Relaxed structures from a DFT study of an adatom of S on free-standing monolayer TiS3

They can include metastable forms and reference structures, such as a clean host or a free molecule. Learned potentials proposed many of the starting structures, and made any amorphous part.

A slab (S145Ti48), relaxed in r2SCAN+rVV10:
193
Lattice="20.407 0 0 0 20.027 0 0 0 22" pbc="T T F"
S 0.005 1.474 7.648
S 6.795 1.481 7.63
S 10.203 1.481 7.612
S 13.611 1.481 7.61
S 17.022 1.465 7.644
S 0.008 3.509 7.65
S 6.791 3.515 7.637
S 10.203 3.516 7.614
S 13.614 3.515 7.614
S 17.026 3.5 7.627
S 0 6.481 7.618
S 3.398 6.481 7.621
S 6.803 6.483 7.617
S 10.201 6.484 7.618
S 13.601 6.485 7.615
S 17.001 6.479 7.616
S 0.001 8.516 7.613
S 3.399 8.515 7.616
S 6.802 8.518 7.617
S 10.201 8.519 7.617
S 13.603 8.519 7.615
S 17.002 8.514 7.61
S 0 11.491 7.613
S 3.399 11.492 7.616
S 6.802 11.491 7.616
S 10.201 11.49 7.617
S 13.603 11.49 7.615
S 17.002 11.494 7.61
S 0 13.526 7.617
S 3.399 13.527 7.621
S 6.803 13.526 7.617
S 10.201 13.524 7.617
S 13.601 13.524 7.615
S 17.001 13.529 7.615
S 0.006 16.499 7.649
S 6.79 16.494 7.634
S 10.202 16.492 7.613
S 13.613 16.494 7.614
S 17.024 16.508 7.626
S 0.007 18.534 7.647
S 6.797 18.528 7.63
S 10.205 18.527 7.612
S 13.613 18.528 7.61
S 17.024 18.543 7.644
S 3.399 1.473 7.66
S 3.397 3.508 7.654
S 3.394 16.5 7.652
S 3.402 18.535 7.659
Ti 5.107 2.497 9.144
Ti 8.51 2.498 9.12
Ti 11.91 2.498 9.11
Ti 15.312 2.495 9.118
Ti 18.717 2.489 9.149
Ti 1.698 7.503 9.121
Ti 5.102 7.503 9.116
Ti 8.502 7.502 9.119
Ti 11.903 7.502 9.116
Ti 15.304 7.5 9.115
Ti 18.702 7.502 9.111
Ti 1.698 12.505 9.121
Ti 5.102 12.506 9.116
Ti 8.502 12.507 9.118
Ti 11.903 12.507 9.116
Ti 15.304 12.508 9.115
Ti 18.703 12.506 9.111
Ti 1.691 17.52 9.149
Ti 5.108 17.51 9.143
Ti 8.51 17.51 9.119
Ti 11.911 17.511 9.11
Ti 15.312 17.513 9.118
Ti 18.717 17.518 9.148
Ti 1.691 2.488 9.151
S 1.699 4.998 10.037
S 5.093 5.002 10.033
S 8.501 5 10.015
S 11.904 5 10.008
S 15.307 4.998 10.011
S 18.71 5.001 10.025
S 1.699 10.004 10.012
S 5.101 10.004 10.011
S 8.502 10.004 10.011
S 11.902 10.004 10.01
S 15.303 10.004 10.007
S 18.703 10.004 10.006
S 1.698 15.01 10.036
S 5.093 15.007 10.032
S 8.501 15.009 10.015
S 11.904 15.009 10.008
S 15.307 15.01 10.01
S 18.71 15.007 10.025
S 5.136 20.018 10.028
S 8.527 20.018 10.004
S 11.915 20.018 9.999
S 15.304 20.018 10.004
S 1.712 20.018 10.054
S 18.772 20.018 10.092
S 3.391 2.519 10.927
S 6.812 2.499 10.896
S 10.21 2.498 10.881
S 13.605 2.497 10.88
S 17.001 2.497 10.893
S 20.399 2.502 10.926
S 3.407 7.511 10.881
S 6.801 7.502 10.886
S 10.203 7.502 10.884
S 13.603 7.501 10.882
S 17.003 7.502 10.882
S 20.394 7.512 10.877
S 3.407 12.498 10.88
S 6.801 12.506 10.886
S 10.203 12.507 10.884
S 13.603 12.507 10.882
S 17.003 12.506 10.882
S 20.394 12.496 10.876
S 3.392 17.489 10.925
S 6.812 17.509 10.895
S 10.21 17.511 10.88
S 13.605 17.512 10.88
S 17.001 17.511 10.892
S 20.399 17.505 10.925
Ti -0.001 5.026 11.805
Ti 3.39 5.034 11.816
Ti 6.802 5.005 11.788
Ti 10.205 4.999 11.778
Ti 13.605 4.998 11.776
Ti 17.003 5.004 11.783
Ti -0.001 10.004 11.781
Ti 3.396 10.004 11.785
Ti 6.801 10.004 11.778
Ti 10.203 10.004 11.778
Ti 13.604 10.004 11.776
Ti 17.004 10.004 11.774
Ti -0.001 14.982 11.804
Ti 3.389 14.974 11.815
Ti 6.801 15.004 11.787
Ti 10.205 15.01 11.777
Ti 13.604 15.011 11.775
Ti 17.003 15.004 11.782
Ti 3.454 20.018 11.79
Ti 6.84 20.018 11.779
Ti 10.223 20.018 11.769
Ti 13.609 20.018 11.77
Ti 17.006 20.018 11.759
Ti 0.089 20.017 11.964
S 1.922 1.399 13.124
S 1.928 18.604 13.117
S 1.688 6.154 13.215
S 1.688 13.855 13.214
S 5.184 1.005 13.293
S 8.543 1.008 13.279
S 11.917 1.008 13.274
S 15.299 1.007 13.271
S 18.645 1.003 13.326
S 5.099 3.993 13.291
S 8.502 3.984 13.283
S 11.903 3.981 13.277
S 15.302 3.984 13.282
S 18.699 3.989 13.282
S 5.108 6.028 13.308
S 8.51 6.018 13.283
S 11.905 6.015 13.277
S 15.298 6.019 13.278
S 18.695 6.023 13.304
S 1.697 8.984 13.288
S 5.101 8.987 13.279
S 8.502 8.987 13.279
S 11.904 8.987 13.277
S 15.304 8.987 13.276
S 18.702 8.986 13.274
S 1.697 11.024 13.287
S 5.101 11.021 13.28
S 8.502 11.022 13.278
S 11.904 11.022 13.277
S 15.304 11.022 13.275
S 18.702 11.02 13.278
S 5.108 13.982 13.307
S 8.51 13.991 13.282
S 11.905 13.993 13.277
S 15.299 13.991 13.279
S 18.695 13.982 13.3
S 5.098 16.016 13.291
S 8.502 16.025 13.282
S 11.903 16.028 13.277
S 15.301 16.025 13.28
S 18.698 16.017 13.284
S 5.185 19.004 13.293
S 8.544 19.001 13.279
S 11.919 19.001 13.273
S 15.3 19.002 13.272
S 18.646 19.002 13.323
S 1.689 4.115 13.408
S 1.688 15.893 13.408
S 1.102 20.01 14.39

A slab (S145Ti48, net moment 2 μB), relaxed in r2SCAN+rVV10:
193
Lattice="20.407 0 0 0 20.027 0 0 0 22" pbc="T T F"
S 6.808 11.479 6.747
S 10.198 11.479 6.745
S 13.596 11.459 6.749
S 3.415 13.496 6.731
S 6.808 13.514 6.747
S 10.199 13.514 6.747
S 13.591 13.493 6.726
S 3.416 16.529 6.729
S 6.808 16.51 6.748
S 10.199 16.51 6.747
S 13.591 16.531 6.724
S 6.807 18.545 6.746
S 10.199 18.545 6.744
S 13.596 18.565 6.749
S 3.393 1.488 6.787
S 6.799 1.485 6.779
S 10.208 1.486 6.778
S 13.615 1.488 6.785
S 17.012 1.478 6.8
S 20.404 1.478 6.8
S 3.39 3.521 6.795
S 6.798 3.519 6.779
S 10.208 3.52 6.778
S 13.617 3.522 6.794
S 17.013 3.512 6.804
S 20.402 3.512 6.805
S 3.391 6.477 6.795
S 6.799 6.478 6.779
S 10.208 6.478 6.778
S 13.617 6.476 6.794
S 17.013 6.484 6.805
S 20.403 6.484 6.805
S 3.392 8.51 6.789
S 6.799 8.512 6.779
S 10.208 8.512 6.778
S 13.615 8.509 6.787
S 17.012 8.518 6.801
S 20.403 8.518 6.801
S -0.002 11.487 6.763
S 3.41 11.462 6.752
S 17.012 11.486 6.76
S 0.006 13.521 6.755
S 17.003 13.521 6.753
S 0.006 16.501 6.752
S 17.005 16.501 6.752
S 17.013 18.535 6.761
S 20.403 18.536 6.764
S 3.409 18.563 6.753
Ti 1.721 12.494 8.243
Ti 5.117 12.494 8.249
Ti 11.891 12.493 8.247
Ti 15.286 12.492 8.237
Ti 1.721 17.53 8.241
Ti 5.116 17.53 8.249
Ti 11.891 17.531 8.246
Ti 15.286 17.531 8.236
Ti 1.696 2.494 8.301
Ti 5.1 2.5 8.283
Ti 8.504 2.501 8.276
Ti 11.907 2.501 8.281
Ti 15.312 2.494 8.299
Ti 18.708 2.49 8.307
Ti 1.696 7.503 8.301
Ti 5.1 7.497 8.283
Ti 8.504 7.497 8.277
Ti 11.907 7.497 8.282
Ti 15.312 7.502 8.3
Ti 18.708 7.506 8.308
Ti 8.504 12.5 8.251
Ti 18.708 12.521 8.258
Ti 8.504 17.525 8.251
Ti 18.709 17.498 8.26
S 1.809 15.016 9.044
S 15.188 15.013 9.035
S 5.121 15.012 9.125
S 8.504 15.013 9.134
S 11.886 15.012 9.125
S 1.694 4.998 9.197
S 5.099 4.999 9.183
S 8.504 4.999 9.176
S 11.909 4.999 9.182
S 15.314 4.998 9.196
S 18.708 4.998 9.201
S 1.698 10.015 9.176
S 5.104 10.001 9.164
S 8.503 10.002 9.159
S 11.903 10.001 9.162
S 15.31 10.014 9.173
S 18.708 10.031 9.186
S 18.712 15.005 9.166
S 1.698 20.009 9.175
S 5.104 20.023 9.163
S 8.504 20.023 9.158
S 11.903 20.024 9.161
S 15.31 20.01 9.172
S 18.708 19.991 9.185
S 6.804 2.497 10.046
S 10.204 2.497 10.045
S 6.804 7.501 10.047
S 10.204 7.501 10.046
S 0.01 12.54 10.034
S 3.415 12.509 10.018
S 6.807 12.507 10.022
S 10.202 12.507 10.022
S 13.593 12.509 10.015
S 16.997 12.54 10.028
S 0.009 17.48 10.034
S 3.413 17.516 10.019
S 6.807 17.518 10.022
S 10.202 17.518 10.021
S 13.594 17.516 10.015
S 16.998 17.483 10.027
S 3.403 2.492 10.057
S 13.605 2.492 10.055
S 17.012 2.478 10.075
S 20.403 2.478 10.076
S 3.403 7.505 10.057
S 13.604 7.505 10.056
S 17.012 7.518 10.076
S 20.403 7.518 10.077
Ti 0.232 15.009 10.75
Ti 16.778 15.017 10.725
Ti 6.804 4.999 10.944
Ti 10.204 4.999 10.944
Ti 3.407 10.012 10.936
Ti 6.806 10.005 10.929
Ti 10.201 10.005 10.929
Ti 13.6 10.012 10.933
Ti 3.473 15.017 10.902
Ti 6.82 15.015 10.91
Ti 10.191 15.014 10.91
Ti 13.538 15.016 10.902
Ti 3.408 20.012 10.935
Ti 6.807 20.02 10.929
Ti 10.201 20.02 10.928
Ti 13.6 20.013 10.932
Ti 0 4.998 10.967
Ti 3.402 4.998 10.955
Ti 13.605 4.999 10.953
Ti 17.008 4.998 10.966
Ti 0.002 10.043 10.955
Ti 17.005 10.043 10.953
Ti 0.003 19.98 10.953
Ti 17.005 19.981 10.951
S 18.693 14.984 12.244
S 1.703 0.99 12.437
S 5.104 1.002 12.437
S 8.504 1.005 12.434
S 11.904 1.002 12.435
S 15.304 0.992 12.433
S 5.107 3.981 12.45
S 8.504 3.981 12.444
S 11.901 3.981 12.448
S 5.107 6.016 12.45
S 8.504 6.016 12.445
S 11.901 6.016 12.449
S 1.704 9.002 12.433
S 5.105 8.996 12.437
S 8.504 8.993 12.434
S 11.904 8.996 12.436
S 15.304 9.004 12.433
S 5.11 11.03 12.429
S 8.504 11.027 12.427
S 11.898 11.03 12.427
S 18.706 11.147 12.394
S 1.717 13.991 12.367
S 5.12 13.996 12.417
S 8.506 13.996 12.417
S 11.892 13.995 12.417
S 15.307 13.996 12.366
S 1.69 16.023 12.389
S 5.114 16.032 12.421
S 8.505 16.031 12.419
S 11.895 16.031 12.421
S 15.32 16.03 12.378
S 18.707 18.875 12.391
S 5.111 18.995 12.428
S 8.505 18.998 12.426
S 11.898 18.994 12.426
S 15.292 18.985 12.449
S 18.706 0.887 12.505
S 1.706 3.979 12.46
S 15.302 3.98 12.46
S 18.707 3.978 12.465
S 1.706 6.014 12.464
S 15.302 6.015 12.461
S 18.707 6.017 12.466
S 18.707 9.108 12.505
S 1.713 11.036 12.458
S 15.293 11.038 12.451
S 1.715 18.982 12.45
S 18.46 15.326 14.319
S 20.087 14.984 15.276

A slab (S145Ti48, charge +1, net moment 1 μB), relaxed in r2SCAN+rVV10:
193
Lattice="20.407 0 0 0 20.027 0 0 0 22" pbc="T T F"
S 3.414 13.493 6.731
S 6.807 13.512 6.75
S 10.199 13.512 6.749
S 13.592 13.491 6.727
S 17.002 13.517 6.749
S 0.006 16.503 6.749
S 3.415 16.53 6.729
S 10.199 16.51 6.75
S 13.592 16.531 6.725
S 17.004 16.502 6.749
S 10.199 18.544 6.75
S 3.392 1.488 6.787
S 6.799 1.486 6.779
S 10.207 1.486 6.779
S 13.614 1.489 6.785
S 17.011 1.479 6.799
S 20.403 1.479 6.799
S 3.391 3.52 6.796
S 6.799 3.519 6.78
S 10.208 3.519 6.779
S 13.617 3.521 6.795
S 17.013 3.512 6.804
S 20.403 3.512 6.805
S 3.391 6.475 6.795
S 6.799 6.477 6.781
S 10.207 6.477 6.78
S 13.615 6.475 6.795
S 17.012 6.482 6.804
S 20.403 6.482 6.805
S 3.392 8.507 6.788
S 6.799 8.51 6.779
S 10.208 8.51 6.779
S 13.615 8.507 6.786
S 17.012 8.514 6.8
S 20.403 8.514 6.8
S 0 11.483 6.761
S 3.411 11.46 6.757
S 6.807 11.478 6.751
S 10.198 11.478 6.75
S 13.594 11.458 6.755
S 17.008 11.483 6.758
S 0.007 13.517 6.75
S 6.807 16.51 6.751
S 6.807 18.544 6.751
S 17.011 18.536 6.761
S 20.405 18.536 6.764
S 3.41 18.563 6.758
S 13.595 18.564 6.755
Ti 1.719 12.49 8.241
Ti 5.115 12.491 8.249
Ti 11.891 12.491 8.248
Ti 15.287 12.488 8.237
Ti 1.719 17.53 8.239
Ti 5.115 17.53 8.249
Ti 11.891 17.531 8.247
Ti 15.288 17.531 8.235
Ti 1.696 2.494 8.299
Ti 5.1 2.501 8.281
Ti 8.503 2.501 8.275
Ti 11.907 2.501 8.28
Ti 15.311 2.495 8.297
Ti 18.707 2.49 8.304
Ti 1.696 7.5 8.299
Ti 5.1 7.495 8.282
Ti 8.503 7.495 8.276
Ti 11.907 7.495 8.281
Ti 15.311 7.499 8.298
Ti 18.707 7.503 8.304
Ti 8.503 12.498 8.252
Ti 18.708 12.515 8.25
Ti 8.503 17.525 8.252
Ti 18.709 17.5 8.254
S 1.808 15.015 9.044
S 15.188 15.013 9.037
S 5.117 15.012 9.127
S 8.503 15.012 9.136
S 11.889 15.012 9.127
S 1.694 4.997 9.197
S 5.098 4.998 9.183
S 8.503 4.998 9.177
S 11.908 4.998 9.183
S 15.313 4.997 9.196
S 18.707 4.997 9.201
S 1.698 10.015 9.176
S 5.104 10.002 9.166
S 8.503 10.003 9.162
S 11.902 10.002 9.164
S 15.309 10.015 9.173
S 18.708 10.031 9.183
S 18.712 15.001 9.155
S 1.698 20.006 9.175
S 5.104 20.02 9.165
S 8.503 20.02 9.161
S 11.903 20.021 9.163
S 15.31 20.007 9.173
S 18.708 19.989 9.183
S 6.804 2.495 10.047
S 10.203 2.495 10.047
S 6.804 7.501 10.048
S 10.203 7.501 10.047
S 0.006 12.54 10.03
S 3.413 12.511 10.019
S 6.806 12.51 10.025
S 10.201 12.51 10.024
S 13.595 12.511 10.016
S 17.001 12.54 10.024
S 0.006 17.477 10.032
S 3.411 17.512 10.02
S 6.806 17.514 10.025
S 10.202 17.514 10.024
S 13.596 17.512 10.017
S 17.001 17.48 10.025
S 3.402 2.49 10.057
S 13.605 2.49 10.056
S 17.012 2.476 10.075
S 20.402 2.476 10.076
S 3.402 7.505 10.057
S 13.605 7.505 10.056
S 17.012 7.517 10.075
S 20.402 7.517 10.076
Ti 0.217 15.009 10.743
Ti 16.794 15.016 10.717
Ti 6.804 4.998 10.948
Ti 10.203 4.998 10.947
Ti 3.406 10.009 10.938
Ti 6.806 10.002 10.933
Ti 10.201 10.002 10.932
Ti 13.601 10.009 10.936
Ti 3.466 15.017 10.902
Ti 6.819 15.015 10.912
Ti 10.19 15.014 10.911
Ti 13.543 15.016 10.901
Ti 3.407 20.014 10.937
Ti 6.806 20.022 10.932
Ti 10.201 20.022 10.932
Ti 13.6 20.015 10.935
Ti -0.001 4.997 10.969
Ti 3.402 4.997 10.957
Ti 13.605 4.998 10.956
Ti 17.008 4.997 10.969
Ti 0.001 10.038 10.955
Ti 17.006 10.039 10.953
Ti 0.002 19.982 10.954
Ti 17.005 19.983 10.952
S 18.694 14.946 12.254
S 1.701 0.991 12.436
S 5.103 1.003 12.437
S 8.504 1.007 12.435
S 11.905 1.003 12.436
S 15.306 0.992 12.433
S 8.504 3.982 12.446
S 11.901 3.981 12.45
S 8.504 6.015 12.446
S 11.901 6.015 12.45
S 1.703 9.001 12.433
S 5.104 8.994 12.437
S 8.504 8.991 12.435
S 11.904 8.994 12.436
S 15.304 9.002 12.432
S 5.108 11.027 12.431
S 8.503 11.024 12.43
S 11.898 11.027 12.43
S 18.706 11.142 12.394
S 1.712 13.991 12.358
S 5.117 13.995 12.409
S 8.505 13.995 12.412
S 11.893 13.994 12.408
S 15.309 13.994 12.352
S 1.674 16.024 12.378
S 5.107 16.032 12.415
S 8.505 16.031 12.415
S 11.902 16.032 12.415
S 15.337 16.029 12.369
S 18.706 18.877 12.39
S 5.11 18.997 12.43
S 8.504 19 12.428
S 11.897 18.997 12.428
S 15.292 18.986 12.449
S 18.706 0.888 12.504
S 1.706 3.979 12.461
S 5.106 3.981 12.451
S 15.301 3.98 12.46
S 18.707 3.978 12.465
S 1.705 6.013 12.463
S 5.106 6.015 12.45
S 15.302 6.014 12.461
S 18.707 6.015 12.466
S 18.707 9.103 12.501
S 1.711 11.034 12.456
S 15.294 11.035 12.452
S 1.715 18.984 12.451
S 18.493 15.418 14.321
S 20.119 15.103 15.275

A slab (S145Ti48, charge +1, net moment 3 μB), relaxed in r2SCAN+rVV10:
193
Lattice="20.407 0 0 0 20.027 0 0 0 22" pbc="T T F"
S 3.408 11.466 6.748
S 6.806 11.481 6.741
S 10.199 11.482 6.74
S 13.597 11.463 6.745
S 0.005 13.524 6.748
S 3.415 13.499 6.725
S 6.808 13.515 6.742
S 10.198 13.516 6.742
S 13.59 13.496 6.72
S 17.003 13.524 6.746
S 0.006 16.503 6.747
S 3.416 16.529 6.724
S 6.808 16.511 6.742
S 10.199 16.511 6.742
S 13.591 16.531 6.719
S 17.004 16.502 6.747
S 6.807 18.545 6.741
S 10.199 18.545 6.74
S 3.409 18.562 6.749
S 13.597 18.564 6.745
S 3.393 1.489 6.782
S 6.799 1.487 6.774
S 10.207 1.487 6.773
S 13.614 1.489 6.781
S 17.011 1.48 6.794
S 20.404 1.48 6.794
S 3.39 3.521 6.79
S 6.798 3.52 6.774
S 10.208 3.52 6.773
S 13.617 3.521 6.789
S 17.013 3.513 6.8
S 20.402 3.513 6.801
S 3.39 6.479 6.79
S 6.798 6.48 6.774
S 10.208 6.48 6.773
S 13.617 6.478 6.789
S 17.013 6.487 6.8
S 20.402 6.487 6.801
S 3.393 8.512 6.783
S 6.799 8.513 6.774
S 10.207 8.513 6.773
S 13.614 8.511 6.781
S 17.011 8.519 6.794
S 20.404 8.52 6.794
S 17.012 11.49 6.757
S 20.404 11.49 6.761
S 17.013 18.536 6.757
S 20.404 18.536 6.761
Ti 1.72 12.5 8.236
Ti 5.115 12.497 8.242
Ti 8.503 12.501 8.244
Ti 11.891 12.496 8.24
Ti 15.286 12.498 8.23
Ti 1.72 17.527 8.235
Ti 5.115 17.53 8.241
Ti 8.504 17.526 8.244
Ti 11.892 17.531 8.239
Ti 15.287 17.529 8.23
Ti 1.696 2.494 8.294
Ti 5.1 2.501 8.276
Ti 8.504 2.502 8.269
Ti 11.907 2.502 8.274
Ti 15.312 2.494 8.292
Ti 18.707 2.489 8.3
Ti 1.696 7.506 8.294
Ti 5.1 7.499 8.276
Ti 8.503 7.498 8.269
Ti 11.907 7.498 8.274
Ti 15.312 7.505 8.293
Ti 18.707 7.51 8.3
Ti 18.708 12.526 8.252
Ti 18.708 17.5 8.253
S 1.805 15.014 9.047
S 15.19 15.013 9.037
S 5.121 15.013 9.126
S 8.504 15.013 9.134
S 11.885 15.013 9.125
S 1.695 5 9.195
S 5.099 5 9.182
S 8.503 5 9.175
S 11.908 5 9.181
S 15.313 5 9.194
S 18.707 5 9.199
S 1.698 10.017 9.174
S 5.104 10.003 9.163
S 8.503 10.003 9.159
S 11.902 10.002 9.161
S 15.309 10.016 9.172
S 18.707 10.033 9.184
S 18.712 15.013 9.165
S 1.698 20.01 9.174
S 5.105 20.024 9.162
S 8.504 20.024 9.158
S 11.902 20.025 9.161
S 15.309 20.01 9.171
S 18.708 19.993 9.183
S 3.404 2.493 10.049
S 6.804 2.498 10.038
S 10.203 2.498 10.037
S 13.604 2.493 10.047
S 3.403 7.507 10.049
S 6.804 7.502 10.038
S 10.203 7.502 10.037
S 13.603 7.506 10.047
S 0.009 12.544 10.027
S 3.414 12.511 10.011
S 6.807 12.508 10.014
S 10.201 12.507 10.013
S 13.593 12.51 10.008
S 16.997 12.543 10.021
S 0.01 17.481 10.027
S 3.414 17.515 10.011
S 6.807 17.519 10.013
S 10.201 17.519 10.012
S 13.593 17.516 10.007
S 16.997 17.483 10.02
S 17.011 2.479 10.067
S 20.403 2.479 10.068
S 17.011 7.52 10.067
S 20.403 7.52 10.068
Ti 16.788 15.013 10.731
Ti 0.221 15.011 10.759
Ti 6.804 5 10.943
Ti 10.204 5 10.942
Ti 3.407 10.015 10.933
Ti 6.806 10.007 10.927
Ti 10.201 10.006 10.926
Ti 13.6 10.014 10.93
Ti 17.005 10.046 10.95
Ti 3.468 15.014 10.899
Ti 6.819 15.013 10.908
Ti 10.192 15.013 10.907
Ti 13.542 15.013 10.899
Ti 3.407 20.012 10.933
Ti 6.806 20.02 10.927
Ti 10.202 20.02 10.926
Ti 13.6 20.012 10.93
Ti 17.005 19.979 10.949
Ti 0 4.999 10.964
Ti 3.402 5 10.953
Ti 13.605 5 10.951
Ti 17.008 4.999 10.963
Ti 0.002 10.047 10.952
Ti 0.002 19.979 10.951
S 18.693 15.02 12.248
S 1.702 0.99 12.432
S 5.104 1.002 12.432
S 8.504 1.005 12.429
S 11.904 1.002 12.431
S 15.304 0.992 12.428
S 5.107 3.983 12.446
S 8.504 3.983 12.44
S 11.901 3.983 12.445
S 5.106 6.017 12.445
S 8.504 6.017 12.441
S 11.901 6.016 12.445
S 1.703 9.005 12.428
S 5.104 8.998 12.433
S 8.504 8.994 12.43
S 11.904 8.998 12.431
S 15.304 9.007 12.428
S 5.11 11.031 12.425
S 8.504 11.028 12.423
S 11.897 11.031 12.423
S 15.291 11.04 12.447
S 18.706 11.151 12.389
S 1.705 13.993 12.374
S 5.116 13.996 12.415
S 8.505 13.997 12.414
S 11.895 13.996 12.415
S 15.314 13.996 12.37
S 1.703 16.025 12.382
S 5.117 16.031 12.414
S 8.505 16.03 12.414
S 11.894 16.03 12.414
S 15.313 16.03 12.37
S 18.707 18.875 12.389
S 1.715 18.984 12.447
S 5.111 18.996 12.425
S 8.504 18.999 12.422
S 11.898 18.996 12.422
S 15.292 18.986 12.446
S 18.706 0.886 12.5
S 1.705 3.981 12.455
S 15.301 3.982 12.456
S 18.707 3.981 12.46
S 1.705 6.015 12.458
S 15.302 6.016 12.456
S 18.707 6.018 12.46
S 18.706 9.112 12.501
S 1.713 11.038 12.453
S 18.441 15.005 14.366
S 20.117 14.91 15.281

A slab (S145Ti48, charge +1, net moment 1 μB), relaxed in HSE06:
193
Lattice="20.373 0 0 0 20.0266 0 0 0 22" pbc="T T F"
S 3.407 11.467 6.743
S 6.798 11.486 6.737
S 10.183 11.486 6.736
S 13.575 11.467 6.743
S 0.007 13.518 6.742
S 3.408 13.491 6.717
S 6.797 13.511 6.735
S 10.184 13.511 6.735
S 13.572 13.49 6.716
S 16.974 13.518 6.741
S 0.006 16.513 6.742
S 3.409 16.543 6.716
S 6.797 16.523 6.736
S 10.185 16.523 6.736
S 13.573 16.543 6.716
S 16.977 16.512 6.743
S 6.797 18.547 6.736
S 10.184 18.547 6.736
S 3.404 18.567 6.746
S 13.577 18.566 6.745
S -0.002 1.49 6.785
S 3.389 1.499 6.772
S 6.79 1.498 6.766
S 10.192 1.498 6.765
S 13.593 1.499 6.772
S 16.984 1.49 6.785
S 3.387 3.522 6.782
S 6.789 3.521 6.767
S 10.192 3.521 6.766
S 13.595 3.522 6.781
S 16.985 3.513 6.789
S 20.37 3.513 6.79
S 3.388 6.485 6.781
S 6.789 6.487 6.767
S 10.192 6.487 6.767
S 13.594 6.485 6.781
S 16.984 6.492 6.789
S 20.37 6.492 6.789
S 3.389 8.507 6.773
S 6.789 8.51 6.765
S 10.192 8.51 6.765
S 13.593 8.507 6.772
S 16.984 8.515 6.784
S 20.371 8.515 6.784
S -0.001 11.494 6.751
S 16.983 11.494 6.751
S 16.986 18.536 6.756
S 20.369 18.537 6.757
Ti 8.491 2.508 8.248
Ti 8.491 7.5 8.249
Ti 1.719 12.492 8.215
Ti 5.109 12.495 8.221
Ti 8.491 12.501 8.224
Ti 11.873 12.495 8.221
Ti 15.263 12.492 8.214
Ti 18.677 12.521 8.231
Ti 1.718 17.538 8.215
Ti 5.108 17.539 8.222
Ti 8.491 17.533 8.224
Ti 11.873 17.539 8.221
Ti 15.263 17.538 8.215
Ti 18.678 17.505 8.235
Ti 1.695 2.501 8.27
Ti 5.093 2.507 8.254
Ti 11.888 2.507 8.253
Ti 15.287 2.501 8.269
Ti 18.677 2.497 8.275
Ti 1.695 7.505 8.269
Ti 5.093 7.5 8.254
Ti 11.888 7.5 8.253
Ti 15.287 7.505 8.269
Ti 18.677 7.508 8.275
S 1.816 15.021 9.017
S 15.165 15.018 9.018
S 5.097 0 9.138
S 8.491 0 9.134
S 11.884 0 9.138
S 1.697 10.021 9.149
S 5.097 10.008 9.138
S 8.491 10.008 9.135
S 11.884 10.008 9.138
S 15.285 10.021 9.148
S 5.112 15.017 9.1
S 8.491 15.018 9.107
S 11.87 15.017 9.1
S 18.679 15.006 9.144
S 1.696 20.012 9.15
S 15.285 20.012 9.149
S 1.693 5.003 9.169
S 5.092 5.003 9.157
S 8.491 5.004 9.151
S 11.89 5.004 9.157
S 15.289 5.003 9.168
S 18.677 5.002 9.172
S 18.677 10.038 9.158
S 18.678 19.993 9.16
S 3.398 2.495 10.018
S 6.794 2.501 10.009
S 10.188 2.501 10.009
S 13.583 2.495 10.018
S 16.985 2.483 10.035
S 20.37 2.483 10.035
S 3.398 7.511 10.018
S 6.794 7.507 10.009
S 10.188 7.507 10.009
S 13.583 7.511 10.017
S 16.984 7.522 10.034
S 20.37 7.522 10.034
S 0.011 12.545 9.992
S 3.411 12.517 9.98
S 6.797 12.515 9.985
S 10.185 12.515 9.985
S 13.571 12.517 9.98
S 16.97 12.547 9.991
S 0.01 17.482 9.997
S 3.41 17.518 9.982
S 6.797 17.521 9.985
S 10.185 17.521 9.984
S 13.572 17.518 9.981
S 16.972 17.485 9.995
Ti 0.225 15.015 10.695
Ti 16.762 15.025 10.693
Ti 6.796 0.002 10.894
Ti 10.185 0.002 10.894
Ti 0.001 5.003 10.93
Ti 3.398 5.003 10.919
Ti 6.794 5.004 10.91
Ti 10.188 5.004 10.91
Ti 13.584 5.004 10.919
Ti 16.981 5.003 10.929
Ti 0.003 10.038 10.918
Ti 3.402 10.013 10.9
Ti 6.796 10.007 10.895
Ti 10.186 10.007 10.895
Ti 13.579 10.013 10.899
Ti 16.979 10.039 10.917
Ti 3.466 15.023 10.866
Ti 6.81 15.02 10.87
Ti 10.173 15.019 10.87
Ti 13.516 15.022 10.865
Ti 0.004 19.994 10.918
Ti 3.404 20.021 10.9
Ti 13.578 20.022 10.899
Ti 16.978 19.996 10.918
S 18.674 14.92 12.228
S 18.676 11.126 12.347
S 1.713 14 12.301
S 15.278 14.006 12.304
S 1.682 16.023 12.324
S 15.299 16.03 12.321
S 18.678 18.903 12.345
S 1.702 0.994 12.387
S 5.097 1.005 12.385
S 8.491 1.008 12.383
S 11.885 1.005 12.385
S 15.28 0.996 12.385
S 1.703 3.99 12.407
S 5.098 3.992 12.399
S 8.491 3.992 12.395
S 11.883 3.992 12.399
S 15.278 3.991 12.409
S 18.677 3.989 12.412
S 1.703 6.014 12.411
S 5.098 6.016 12.399
S 8.491 6.016 12.395
S 11.883 6.016 12.399
S 15.279 6.015 12.409
S 18.677 6.016 12.413
S 1.703 9.008 12.382
S 5.097 9.003 12.385
S 8.491 9 12.383
S 11.885 9.003 12.385
S 15.279 9.011 12.383
S 18.677 9.099 12.445
S 1.708 11.032 12.405
S 5.101 11.027 12.379
S 8.491 11.024 12.378
S 11.88 11.027 12.379
S 15.271 11.034 12.401
S 5.112 14.006 12.358
S 8.491 14.005 12.358
S 11.871 14.005 12.357
S 5.107 16.033 12.363
S 8.492 16.031 12.361
S 11.877 16.032 12.363
S 1.713 18.996 12.398
S 5.103 19.008 12.379
S 8.491 19.011 12.377
S 11.879 19.008 12.378
S 15.27 18.999 12.4
S 18.677 0.904 12.45
S 18.603 15.339 14.298
S 19.597 14.035 15.284
